Relaxed crystal structures

SrAg2V4O12 (P4/nbm), relaxed in r2SCAN:
{"group": "P4/nbm", "origin": 2, "cell": {"a": 10.536, "c": 4.979}, "sites": [["Ag", "4e", 0, 0, 0], ["Sr", "2a", 0.25, 0.25, 0], ["V", "8l", 0.5331, 0.25, 0.5], ["O", "8m", 0.1337, 0.8663, 0.3456], ["O", "16n", 0.0529, 0.1794, 0.2653]]}

Na2SrV4O12 (P4/nbm), relaxed in r2SCAN:
{"group": "P4/nbm", "origin": 2, "cell": {"a": 10.56, "c": 4.97}, "sites": [["Na", "4e", 0, 0, 0], ["Sr", "2a", 0.25, 0.25, 0], ["V", "8l", 0.5332, 0.25, 0.5], ["O", "8m", 0.1326, 0.8674, 0.3451], ["O", "16n", 0.0529, 0.1818, 0.2651]]}

SrY2Ge4O12 (P4/nbm), relaxed in r2SCAN:
{"group": "P4/nbm", "origin": 2, "cell": {"a": 10.24, "c": 5.054}, "sites": [["Y", "4e", 0, 0, 0], ["Sr", "2a", 0.25, 0.25, 0], ["Ge", "8l", 0.5298, 0.25, 0.5], ["O", "8m", 0.1313, 0.8687, 0.3296], ["O", "16n", 0.05, 0.1689, 0.2505]]}

Sr2ThGe4O12 (P4/nbm), relaxed in r2SCAN:
{"group": "P4/nbm", "origin": 2, "cell": {"a": 10.373, "c": 5.26}, "sites": [["Sr", "4e", 0, 0, 0], ["Th", "2a", 0.25, 0.25, 0], ["Ge", "8l", 0.5248, 0.25, 0.5], ["O", "8m", 0.1254, 0.8746, 0.3698], ["O", "16n", 0.0617, 0.1899, 0.2465]]}

Sr2ZrGe4O12 (P4/nbm), relaxed in r2SCAN:
{"group": "P4/nbm", "origin": 2, "cell": {"a": 10.091, "c": 5.16}, "sites": [["Sr", "4e", 0, 0, 0], ["Zr", "2a", 0.25, 0.25, 0], ["Ge", "8l", 0.5139, 0.25, 0.5], ["O", "8m", 0.1198, 0.8802, 0.3829], ["O", "16n", 0.0732, 0.1921, 0.2363]]}

Sr2Ge4TeO12 (P4/nbm), relaxed in r2SCAN:
{"group": "P4/nbm", "origin": 2, "cell": {"a": 10.172, "c": 5.222}, "sites": [["Sr", "4e", 0, 0, 0], ["Te", "2a", 0.25, 0.25, 0], ["Ge", "8l", 0.5171, 0.25, 0.5], ["O", "8m", 0.1212, 0.8788, 0.3795], ["O", "16n", 0.0683, 0.1899, 0.2394]]}

Sr2ThSi4O12 (P4/nbm), relaxed in r2SCAN:
{"group": "P4/nbm", "origin": 2, "cell": {"a": 10.112, "c": 5.119}, "sites": [["Sr", "4e", 0, 0, 0], ["Th", "2a", 0.25, 0.25, 0], ["Si", "8l", 0.5307, 0.25, 0.5], ["O", "8m", 0.1275, 0.8725, 0.3973], ["O", "16n", 0.0534, 0.2007, 0.253]]}

Sr2ThSi4O12 (P4/nbm), relaxed in PBEsol:
{"group": "P4/nbm", "origin": 2, "cell": {"a": 10.088, "c": 5.105}, "sites": [["Sr", "4e", 0, 0, 0], ["Th", "2a", 0.25, 0.25, 0], ["Si", "8l", 0.5298, 0.25, 0.5], ["O", "8m", 0.1272, 0.8728, 0.3933], ["O", "16n", 0.0547, 0.1992, 0.2516]]}
